Relaxed structures from a DFT study of COOH adsorbed on Si-terminated C54-TiSi2(111)

They can include metastable forms and reference structures, such as a clean host or a free molecule. Learned potentials proposed many of the starting structures, and made any amorphous part.

A slab (CHO2Si48Ti24), relaxed in rev-vdW-DF2 with the first 30 atoms held:
76
Lattice="11.8869 0 0 -3.2621 11.4608 0 0 0 22.5" pbc="T T F"
Si 0.07 2.651 6
Si 6.014 2.651 6
Si 2.945 6.471 6
Si 8.889 6.471 6
Si -0.123 10.292 6
Si 5.82 10.292 6
Si 3.042 1.896 6.934
Si 8.986 1.896 6.934
Si -0.026 5.716 6.934
Si 5.917 5.716 6.934
Si 2.849 9.536 6.934
Si 8.792 9.536 6.934
Ti 5.072 0.384 7.256
Ti 11.016 0.384 7.256
Ti 2.004 4.204 7.256
Ti 7.947 4.204 7.256
Ti -1.065 8.024 7.256
Ti 4.879 8.024 7.256
Ti -0.968 3.448 8.19
Ti 4.975 3.448 8.19
Ti 1.907 7.269 8.19
Ti 7.85 7.269 8.19
Ti -1.162 11.089 8.19
Ti 4.782 11.089 8.19
Si 1.062 1.936 8.512
Si 7.005 1.936 8.512
Si 3.937 5.757 8.512
Si 9.88 5.757 8.512
Si 0.868 9.577 8.512
Si 6.812 9.577 8.512
Si 3.777 8.878 9.426
Si 3.989 1.218 9.453
Si 9.942 1.208 9.457
Si 0.919 5.027 9.455
Si 6.87 5.039 9.475
Si -2.146 8.85 9.462
Si 8.864 3.45 9.729
Si 2.911 3.455 9.725
Si -0.143 7.281 9.729
Si 2.717 11.111 9.728
Si 8.672 11.092 9.737
Si 5.77 7.291 9.751
Si -0.058 2.695 10.543
Si 5.895 2.702 10.54
Si 2.833 6.546 10.527
Si 8.788 6.517 10.489
Si -0.241 10.347 10.536
Si 5.697 10.331 10.531
Ti 1.989 1.186 11.124
Ti 7.933 1.185 11.118
Ti -1.082 5.002 11.134
Ti 4.868 5.008 11.12
Ti 1.795 8.835 11.123
Ti 7.742 8.8 11.166
Ti 4.918 0.459 11.892
Ti 10.882 0.451 11.893
Ti 1.853 4.258 11.897
Ti 7.813 4.261 11.894
Ti -1.192 8.106 11.884
Ti 4.686 8.099 11.976
Si 3.816 2.755 12.244
Si 0.741 6.575 12.241
Si 9.756 2.737 12.251
Si -2.338 10.386 12.269
Si 3.607 10.424 12.254
Si 6.611 6.479 12.553
Si 8.991 6.457 12.821
Si 0.204 2.606 12.906
Si 6.147 2.623 12.9
Si 3.067 6.359 12.866
Si 0.002 10.265 12.896
Si 5.954 10.263 12.873
C 5.2 7.674 14.067
O 6.15 6.806 14.283
H 4.01 8.795 15
O 4.716 8.154 15.22

A slab (CHO2Si48Ti24), relaxed in rev-vdW-DF2 with the first 30 atoms held:
76
Lattice="11.8869 0 0 -3.2621 11.4608 0 0 0 22.5" pbc="T T F"
Si 0.07 2.651 6
Si 6.014 2.651 6
Si 2.945 6.471 6
Si 8.889 6.471 6
Si -0.123 10.292 6
Si 5.82 10.292 6
Si 3.042 1.896 6.934
Si 8.986 1.896 6.934
Si -0.026 5.716 6.934
Si 5.917 5.716 6.934
Si 2.849 9.536 6.934
Si 8.792 9.536 6.934
Ti 5.072 0.384 7.256
Ti 11.016 0.384 7.256
Ti 2.004 4.204 7.256
Ti 7.947 4.204 7.256
Ti -1.065 8.024 7.256
Ti 4.879 8.024 7.256
Ti -0.968 3.448 8.19
Ti 4.975 3.448 8.19
Ti 1.907 7.269 8.19
Ti 7.85 7.269 8.19
Ti -1.162 11.089 8.19
Ti 4.782 11.089 8.19
Si 1.062 1.936 8.512
Si 7.005 1.936 8.512
Si 3.937 5.757 8.512
Si 9.88 5.757 8.512
Si 0.868 9.577 8.512
Si 6.812 9.577 8.512
Si 0.915 5.055 9.442
Si 3.994 1.217 9.459
Si 9.939 1.205 9.458
Si 6.879 5.037 9.452
Si -2.139 8.848 9.459
Si 3.798 8.843 9.453
Si 2.904 3.472 9.721
Si 8.872 3.455 9.739
Si -0.143 7.283 9.727
Si 5.793 7.276 9.735
Si 2.725 11.093 9.729
Si 8.668 11.084 9.732
Si -0.048 2.704 10.521
Si 5.93 2.72 10.537
Si 8.776 6.516 10.539
Si -0.244 10.342 10.543
Si 5.696 10.328 10.544
Si 2.815 6.53 10.581
Ti 1.986 1.175 11.129
Ti 7.937 1.171 11.126
Ti 4.883 5.018 11.107
Ti 1.789 8.828 11.091
Ti 7.749 8.815 11.128
Ti -1.061 5.005 11.151
Ti 4.947 0.435 11.905
Ti 10.861 0.425 11.898
Ti 7.797 4.272 11.894
Ti -1.171 8.064 11.902
Ti 4.713 8.055 11.913
Ti 1.898 4.22 11.996
Si 3.865 2.73 12.14
Si -2.312 10.37 12.249
Si 3.626 10.368 12.249
Si 9.721 2.734 12.273
Si 0.881 6.579 12.27
Si 6.686 6.571 12.285
Si 0.135 2.598 12.862
Si 6.173 2.575 12.905
Si 9.024 6.432 12.897
Si 0.028 10.239 12.903
Si 5.955 10.209 12.906
Si 3.187 6.349 13.059
C 2.643 4.195 14.108
O 3.243 5.279 14.527
H 2.156 2.491 14.731
O 2.61 3.287 15.084

A slab (CHO2Si48Ti24), relaxed in rev-vdW-DF2 with the first 30 atoms held:
76
Lattice="11.8869 0 0 -3.2621 11.4608 0 0 0 22.5" pbc="T T F"
Si 0.07 2.651 6
Si 6.014 2.651 6
Si 2.945 6.471 6
Si 8.889 6.471 6
Si -0.123 10.292 6
Si 5.82 10.292 6
Si 3.042 1.896 6.934
Si 8.986 1.896 6.934
Si -0.026 5.716 6.934
Si 5.917 5.716 6.934
Si 2.849 9.536 6.934
Si 8.792 9.536 6.934
Ti 5.072 0.384 7.256
Ti 11.016 0.384 7.256
Ti 2.004 4.204 7.256
Ti 7.947 4.204 7.256
Ti -1.065 8.024 7.256
Ti 4.879 8.024 7.256
Ti -0.968 3.448 8.19
Ti 4.975 3.448 8.19
Ti 1.907 7.269 8.19
Ti 7.85 7.269 8.19
Ti -1.162 11.089 8.19
Ti 4.782 11.089 8.19
Si 1.062 1.936 8.512
Si 7.005 1.936 8.512
Si 3.937 5.757 8.512
Si 9.88 5.757 8.512
Si 0.868 9.577 8.512
Si 6.812 9.577 8.512
Si 3.78 8.875 9.444
Si 3.993 1.217 9.452
Si 9.942 1.203 9.457
Si 0.924 5.032 9.452
Si 6.869 5.04 9.478
Si -2.146 8.852 9.459
Si 8.861 3.444 9.722
Si 2.913 3.452 9.722
Si -0.142 7.284 9.733
Si 2.719 11.109 9.736
Si 8.675 11.094 9.729
Si 5.751 7.295 9.757
Si -0.049 2.695 10.54
Si 5.888 2.709 10.54
Si 2.836 6.542 10.511
Si 8.808 6.534 10.498
Si -0.236 10.34 10.54
Si 5.685 10.316 10.521
Ti 1.993 1.184 11.116
Ti 7.932 1.18 11.121
Ti -1.083 4.991 11.11
Ti 4.863 5.02 11.14
Ti 1.805 8.824 11.141
Ti 7.743 8.813 11.164
Ti 4.901 0.466 11.892
Ti 10.902 0.462 11.881
Ti 7.829 4.25 11.891
Ti 1.835 4.255 11.881
Ti -1.204 8.11 11.882
Ti 4.681 8.111 12.018
Si 9.762 2.732 12.236
Si 3.806 2.766 12.252
Si 0.688 6.556 12.261
Si -2.336 10.39 12.27
Si 3.58 10.429 12.279
Si 6.685 6.502 12.481
Si 2.99 6.378 12.849
Si 9.067 6.39 12.84
Si 0.207 2.598 12.908
Si 6.142 2.624 12.897
Si 0 10.262 12.903
Si 5.892 10.403 12.857
C 6.107 7.095 14.226
O 5.135 7.887 14.22
O 6.653 6.725 15.389
H 6.162 7.177 16.114

A slab (CHO2Si48Ti24), relaxed in rev-vdW-DF2 with the first 30 atoms held:
76
Lattice="11.8869 0 0 -3.2621 11.4608 0 0 0 22.5" pbc="T T F"
Si 0.07 2.651 6
Si 6.014 2.651 6
Si 2.945 6.471 6
Si 8.889 6.471 6
Si -0.123 10.292 6
Si 5.82 10.292 6
Si 3.042 1.896 6.934
Si 8.986 1.896 6.934
Si -0.026 5.716 6.934
Si 5.917 5.716 6.934
Si 2.849 9.536 6.934
Si 8.792 9.536 6.934
Ti 5.072 0.384 7.256
Ti 11.016 0.384 7.256
Ti 2.004 4.204 7.256
Ti 7.947 4.204 7.256
Ti -1.065 8.024 7.256
Ti 4.879 8.024 7.256
Ti -0.968 3.448 8.19
Ti 4.975 3.448 8.19
Ti 1.907 7.269 8.19
Ti 7.85 7.269 8.19
Ti -1.162 11.089 8.19
Ti 4.782 11.089 8.19
Si 1.062 1.936 8.512
Si 7.005 1.936 8.512
Si 3.937 5.757 8.512
Si 9.88 5.757 8.512
Si 0.868 9.577 8.512
Si 6.812 9.577 8.512
Si 6.872 5.026 9.445
Si -2.162 8.863 9.444
Si 3.999 1.198 9.457
Si 9.939 1.209 9.455
Si 0.932 5.039 9.459
Si 3.805 8.847 9.462
Si 2.924 3.447 9.732
Si 8.857 3.453 9.715
Si -0.171 7.286 9.736
Si 5.804 7.269 9.719
Si 2.735 11.088 9.727
Si 8.669 11.105 9.725
Si -0.046 2.695 10.545
Si 2.859 6.531 10.549
Si -0.259 10.316 10.535
Si 5.703 10.343 10.546
Si 5.884 2.686 10.552
Si 8.781 6.553 10.607
Ti 1.997 1.18 11.118
Ti 7.934 1.175 11.121
Ti -1.072 5.011 11.13
Ti 4.889 5.002 11.122
Ti 1.8 8.824 11.142
Ti 7.737 8.834 11.099
Ti 4.959 0.445 11.886
Ti 10.875 0.438 11.898
Ti 1.882 4.244 11.904
Ti 7.793 4.214 11.886
Ti 4.781 8.059 11.904
Ti -1.214 8.052 12.036
Si 9.778 2.72 12.219
Si 0.818 6.542 12.153
Si 6.827 6.566 12.22
Si -2.311 10.403 12.244
Si 3.841 2.74 12.255
Si 3.643 10.369 12.256
Si 0.22 2.59 12.909
Si 6.173 2.58 12.925
Si 3.122 6.394 12.915
Si 5.982 10.22 12.907
Si 0.011 10.327 12.88
Si 9.153 6.013 13.007
O -1.12 7.868 14.204
C 9.648 7.29 14.318
O 8.79 7.671 15.278
H 9.184 8.441 15.746

A slab (CHO2Si48Ti24), relaxed in rev-vdW-DF2 with the first 30 atoms held:
76
Lattice="11.8869 0 0 -3.2621 11.4608 0 0 0 22.5" pbc="T T F"
Si 0.07 2.651 6
Si 6.014 2.651 6
Si 2.945 6.471 6
Si 8.889 6.471 6
Si -0.123 10.292 6
Si 5.82 10.292 6
Si 3.042 1.896 6.934
Si 8.986 1.896 6.934
Si -0.026 5.716 6.934
Si 5.917 5.716 6.934
Si 2.849 9.536 6.934
Si 8.792 9.536 6.934
Ti 5.072 0.384 7.256
Ti 11.016 0.384 7.256
Ti 2.004 4.204 7.256
Ti 7.947 4.204 7.256
Ti -1.065 8.024 7.256
Ti 4.879 8.024 7.256
Ti -0.968 3.448 8.19
Ti 4.975 3.448 8.19
Ti 1.907 7.269 8.19
Ti 7.85 7.269 8.19
Ti -1.162 11.089 8.19
Ti 4.782 11.089 8.19
Si 1.062 1.936 8.512
Si 7.005 1.936 8.512
Si 3.937 5.757 8.512
Si 9.88 5.757 8.512
Si 0.868 9.577 8.512
Si 6.812 9.577 8.512
Si 9.928 1.223 9.436
Si 3.99 1.196 9.479
Si 0.933 5.026 9.463
Si 6.862 5.031 9.451
Si -2.127 8.848 9.463
Si 3.806 8.845 9.463
Si 2.92 3.448 9.743
Si 8.865 3.466 9.731
Si -0.137 7.272 9.742
Si 5.787 7.272 9.723
Si 2.738 11.096 9.737
Si 8.659 11.09 9.739
Si -0.059 2.688 10.53
Si 5.892 2.71 10.538
Si 2.824 6.526 10.542
Si 8.773 6.511 10.54
Si -0.222 10.32 10.496
Si 5.687 10.374 10.579
Ti 7.926 1.213 11.08
Ti -1.071 5 11.128
Ti 4.863 5.007 11.13
Ti 7.733 8.815 11.055
Ti 1.966 1.143 11.192
Ti 1.812 8.832 11.168
Ti 4.976 0.427 11.913
Ti 10.807 0.464 11.859
Ti 1.865 4.264 11.906
Ti 7.788 4.274 11.894
Ti -1.216 8.094 11.895
Ti 4.768 8.092 11.908
Si 3.812 2.729 12.25
Si 6.704 6.571 12.241
Si 9.727 2.761 12.268
Si 0.739 6.568 12.262
Si 3.78 10.425 12.263
Si -2.579 10.219 12.684
Si -0.146 10.363 12.821
Si 0.175 2.615 12.885
Si 6.156 2.597 12.898
Si 3.076 6.443 12.901
Si 9.037 6.417 12.9
Si 6.241 10.017 13.012
C 8.59 9.954 14.475
O 7.354 9.7 14.651
O -2.527 10.013 15.559
H 8.8 9.851 16.352
